Relaxed crystal structures

Sb4Te3Se3 (Cm), relaxed in rev-vdW-DF2:
{"group": "Cm", "cell": {"a": 20.055, "b": 4.181, "c": 7.249, "beta": 96.96}, "sites": [["Sb", "2a", 0, 0, 0], ["Sb", "2a", 0.1822, 0, 0.3883], ["Sb", "2a", 0.4968, 0, 0.4994], ["Sb", "2a", 0.6801, 0, 0.8988], ["Te", "2a", 0.4102, 0, 0.8076], ["Te", "2a", 0.7698, 0, 0.5896], ["Te", "2a", 0.9088, 0, 0.2994], ["Se", "2a", 0.0907, 0, 0.6974], ["Se", "2a", 0.2572, 0, 0.0874], ["Se", "2a", 0.5898, 0, 0.1974]]}

Sb2TeSe2 (P3m1), relaxed in rev-vdW-DF2:
{"group": "P3m1", "cell": {"a": 4.129, "c": 10.041}, "sites": [["Se", "1a", 0, 0, 0], ["Sb", "1b", "1/3", "2/3", 0.1851], ["Te", "1c", "2/3", "1/3", 0.3636], ["Sb", "1c", "2/3", "1/3", 0.8173], ["Se", "1b", "1/3", "2/3", 0.6652]]}

Sb2TeSe2 (Cm), relaxed in rev-vdW-DF2:
{"group": "Cm", "cell": {"a": 13.511, "b": 4.109, "c": 6.054, "beta": 116.25}, "sites": [["Se", "2a", 0, 0, 0], ["Sb", "2a", 0.3308, 0, 0.878], ["Sb", "2a", 0.6657, 0, 0.1902], ["Te", "2a", 0.6456, 0, 0.6603], ["Se", "2a", 0.3333, 0, 0.3252]]}

Sb2TeSe2 (Cm), relaxed in rev-vdW-DF2:
{"group": "Cm", "cell": {"a": 14.402, "b": 4.133, "c": 9.946, "beta": 97.14}, "sites": [["Te", "2a", 0.8701, 0, 0.4966], ["Sb", "2a", 0.4545, 0, 0.686], ["Se", "2a", 0.0299, 0, 0.9031], ["Sb", "2a", 0.6376, 0, 0.0912], ["Se", "2a", 0.2241, 0, 0.25], ["Te", "2a", 0.2759, 0, 0.834], ["Sb", "2a", 0.8712, 0, 1.0135], ["Se", "2a", 0.4836, 0, 0.215], ["Sb", "2a", 0.0668, 0, 0.4095], ["Se", "2a", 0.6321, 0, 0.5903]]}

Sb2Te3 (C2/m), relaxed in rev-vdW-DF2:
{"group": "C2/m", "cell": {"a": 14.835, "b": 4.303, "c": 10.413, "beta": 96.69}, "sites": [["Te", "4i", 0.023, 0, 0.2842], ["Te", "4i", 0.782, 0, 0.342], ["Te", "4i", 0.3815, 0, 0.0442], ["Sb", "4i", 0.6115, 0, 0.4528], ["Sb", "4i", 0.1955, 0, 0.1381]]}

Sb4Te3Se3 (Cm), relaxed in rev-vdW-DF2:
{"group": "Cm", "cell": {"a": 14.48, "b": 4.158, "c": 10.243, "beta": 94.58}, "sites": [["Te", "2a", 0.61, 0, 0.945], ["Sb", "2a", 0.1963, 0, 0.1231], ["Te", "2a", 0.7977, 0, 0.3171], ["Sb", "2a", 0.3954, 0, 0.5292], ["Te", "2a", 0.9859, 0, 0.7023], ["Se", "2a", 0.3683, 0, 0.0056], ["Sb", "2a", 0.8021, 0, 0.84], ["Se", "2a", 0.2324, 0, 0.6347], ["Sb", "2a", 0.6271, 0, 0.4449], ["Se", "2a", 0.0452, 0, 0.2943]]}

Sb4TeSe2 (R3m), relaxed in r2SCAN+D4:
{"group": "R3m", "cell": {"a": 4.184, "c": 41.313}, "sites": [["Se", "3a", 0, 0, 0], ["Sb", "3a", 0, 0, 0.7105], ["Te", "3a", 0, 0, 0.4193], ["Sb", "3a", 0, 0, 0.1547], ["Sb", "3a", 0, 0, 0.8594], ["Se", "3a", 0, 0, 0.588], ["Sb", "3a", 0, 0, 0.2904]]}

Sb4Te3 (R3m), relaxed in rev-vdW-DF2:
{"group": "R3m", "cell": {"a": 4.294, "c": 43.551}, "sites": [["Te", "3a", 0, 0, 0], ["Sb", "3a", 0, 0, 0.3791], ["Te", "3a", 0, 0, 0.7522], ["Sb", "3a", 0, 0, 0.143], ["Sb", "3a", 0, 0, 0.5125], ["Te", "3a", 0, 0, 0.2481], ["Sb", "3a", 0, 0, 0.6209]]}

Sb2Te3 (R3m), relaxed in rev-vdW-DF2:
{"group": "R3m", "cell": {"a": 4.279, "c": 31.486}, "sites": [["Te", "3a", 0, 0, 0], ["Sb", "3a", 0, 0, 0.7323], ["Sb", "3a", 0, 0, 0.6019], ["Te", "3a", 0, 0, 0.4537], ["Te", "3a", 0, 0, 0.2134]]}

Sb2Se3 (R3m), relaxed in rev-vdW-DF2:
{"group": "R3m", "cell": {"a": 4.031, "c": 29.407}, "sites": [["Se", "3a", 0, 0, 0], ["Sb", "3a", 0, 0, 0.733], ["Sb", "3a", 0, 0, 0.6007], ["Se", "3a", 0, 0, 0.4534], ["Se", "3a", 0, 0, 0.2135]]}

Sb2Te2Se (R3m), relaxed in HSE06+D3:
{"group": "R3m", "cell": {"a": 4.086, "c": 30.105}, "sites": [["Se", "3a", 0, 0, 0], ["Sb", "3a", 0, 0, 0.7276], ["Sb", "3a", 0, 0, 0.606], ["Te", "3a", 0, 0, 0.452], ["Te", "3a", 0, 0, 0.2147]]}

Sb2TeSe2 (Pm), relaxed in rev-vdW-DF2:
{"group": "Pm", "cell": {"a": 7.131, "b": 4.117, "c": 10.286, "beta": 92.29}, "sites": [["Te", "1a", 0.759, 0, 0.5091], ["Sb", "1b", 0.951, 0.5, 0.6742], ["Se", "1a", 0.1017, 0, 0.8701], ["Sb", "1b", 0.2723, 0.5, 0.0545], ["Se", "1a", 0.4517, 0, 0.1983], ["Te", "1b", 0.5877, 0.5, 0.8357], ["Sb", "1a", 0.7765, 0, 0.0053], ["Se", "1b", 0.9509, 0.5, 0.198], ["Sb", "1a", 0.1264, 0, 0.3737], ["Se", "1b", 0.2804, 0.5, 0.5317]]}

Sb2Te2Se (Cm), relaxed in rev-vdW-DF2:
{"group": "Cm", "cell": {"a": 14.395, "b": 4.211, "c": 10.377, "beta": 97.33}, "sites": [["Te", "2a", 0.615, 0, 0.952], ["Sb", "2a", 0.2017, 0, 0.13], ["Te", "2a", 0.7866, 0, 0.3526], ["Sb", "2a", 0.3891, 0, 0.5586], ["Se", "2a", 0.9684, 0, 0.7148], ["Se", "2a", 0.3747, 0, 0.035], ["Sb", "2a", 0.8087, 0, 0.8615], ["Te", "2a", 0.2126, 0, 0.6677], ["Sb", "2a", 0.6043, 0, 0.4434], ["Te", "2a", 0.0181, 0, 0.2672]]}
